Relaxed structures from a DFT study of Si on Zn's site next to a vacancy of Zn in ZnO (P63mc)

They can include metastable forms, forms that only their symmetry keeps from distorting, and reference structures, such as a clean host or a free molecule. Many lattices were held, and may come from another functional. Learned potentials proposed many of the starting structures, and made any amorphous part.

A supercell with the defect (70 O, 1 Si and 68 Zn atoms), relaxed in r2SCAN:
139
Lattice="0 11.2078 -5.2115 8.0885 -8.4059 -5.2115 -8.0885 -8.4059 -5.2115" pbc="T T T"
O -0.004 -3.736 -13.662
O -0.031 -9.018 -13.572
O 1.186 -6.569 -13.628
Zn -3.229 -1.879 -13.058
Si -0.047 -7.437 -13.043
Zn 1.611 -4.699 -13.028
Zn -1.608 -4.631 -13.035
Zn -0.007 -1.861 -13.028
Zn 3.225 -1.888 -13.038
O -0.04 -7.457 -11.373
O -0.002 -13.079 -11.051
O 1.597 -10.272 -11.054
O -1.613 -10.246 -11.072
O -3.237 -7.47 -11.063
O -1.619 -4.672 -11.076
O 1.588 -4.663 -11.063
O -3.219 -1.87 -11.096
O -0.007 -1.865 -11.057
O 3.221 -1.872 -11.055
O -4.861 0.946 -11.062
O -1.619 0.929 -11.085
O 1.6 0.939 -11.055
O 4.861 0.937 -11.018
O 3.233 -7.484 -10.793
Zn 1.672 -6.514 -10.469
Zn 3.215 1.894 -10.469
Zn 6.484 1.858 -10.482
Zn 0.014 -14.943 -10.429
Zn -1.614 -12.134 -10.442
Zn 1.619 -12.144 -10.423
Zn 0.006 -9.356 -10.436
Zn -1.661 -6.507 -10.432
Zn -3.238 -3.701 -10.404
Zn -0.011 -3.715 -10.409
Zn 3.228 -3.746 -10.434
Zn -4.821 -0.906 -10.388
Zn -1.629 -0.921 -10.415
Zn 1.604 -0.926 -10.425
Zn 4.831 -0.946 -10.439
Zn -6.441 1.837 -10.376
Zn -3.245 1.859 -10.371
Zn -0.032 1.856 -10.393
O -1.616 -12.136 -8.473
O -3.236 -9.331 -8.459
O -0.008 -9.316 -8.493
O -1.603 -6.553 -8.493
O 1.557 -6.532 -8.477
O 3.231 -3.745 -8.453
O -4.836 -1.069 -8.506
O 4.849 -0.939 -8.456
O 3.271 1.88 -8.473
O -3.091 1.957 -8.491
O 4.866 4.633 -8.482
O 1.623 4.67 -8.455
O 1.609 -12.146 -8.449
O 3.23 -9.379 -8.425
O -4.855 -6.514 -8.437
O 4.892 -6.511 -8.431
O -3.21 -3.755 -8.44
O -6.506 -3.699 -8.431
O 0.001 -3.733 -8.442
O 6.5 -3.684 -8.444
O -1.591 -0.939 -8.446
O 1.628 -0.932 -8.447
O 0.036 1.863 -8.429
O -4.884 4.64 -8.439
O -1.606 4.707 -8.411
O 6.627 1.709 -8.344
Zn 3.232 -7.464 -7.946
Zn -4.845 -10.277 -7.814
Zn -1.621 -10.272 -7.827
Zn 1.603 -10.275 -7.823
Zn 4.846 -10.282 -7.815
Zn -3.235 -7.462 -7.82
Zn -0.01 -7.475 -7.782
Zn -1.609 -4.682 -7.804
Zn 1.611 -4.682 -7.818
Zn 4.868 -4.654 -7.839
Zn -4.857 -4.629 -7.821
Zn 0.003 -1.862 -7.801
Zn 3.22 -1.889 -7.826
Zn 6.446 -1.852 -7.819
Zn -6.384 -1.823 -7.795
Zn -3.24 -1.827 -7.817
Zn -1.654 0.938 -7.812
Zn 1.635 0.939 -7.82
Zn 4.801 0.896 -7.812
Zn -3.24 3.703 -7.805
Zn -0.007 3.727 -7.817
Zn 3.227 3.744 -7.818
Zn 1.629 6.533 -7.818
Zn -1.605 6.554 -7.794
O -3.233 -7.465 -5.863
O 3.225 -7.463 -5.912
O 4.859 -4.657 -5.853
O 3.24 -1.869 -5.851
O -6.464 -7.503 -5.802
O -0.012 -7.481 -5.824
O 6.477 -7.487 -5.81
O -4.858 -4.673 -5.835
O -1.61 -4.694 -5.832
O 1.617 -4.674 -5.842
O -3.215 -1.898 -5.827
O 0.009 -1.875 -5.824
O -1.587 0.927 -5.822
O 1.641 0.938 -5.842
O 0.02 3.741 -5.829
O 3.244 3.75 -5.841
O -3.227 3.76 -5.818
O -1.597 6.564 -5.79
O 1.613 6.556 -5.836
O 0.012 9.352 -5.85
Zn 4.831 -6.539 -5.264
Zn -3.237 1.855 -5.265
Zn 0.026 7.498 -5.256
Zn -1.633 -6.558 -5.168
Zn -4.838 -6.546 -5.213
Zn 1.619 -6.549 -5.228
Zn -3.227 -3.754 -5.202
Zn -0.003 -3.747 -5.205
Zn 3.232 -3.74 -5.222
Zn -4.83 -0.934 -5.242
Zn -1.62 -0.934 -5.206
Zn 1.622 -0.929 -5.216
Zn 4.838 -0.936 -5.207
Zn 0.013 1.869 -5.21
Zn 3.23 1.89 -5.197
Zn -1.603 4.666 -5.225
Zn 1.63 4.693 -5.199
O -3.238 -3.752 -3.213
O 0.011 -3.728 -3.224
O 3.242 -3.739 -3.246
O -1.618 -0.94 -3.214
O 1.636 -0.923 -3.239
O 0.018 1.863 -3.217
Zn 0.02 -1.856 -2.631
Zn -1.612 0.935 -2.611
Zn 1.636 0.932 -2.577
Zn 0.002 3.73 -2.604
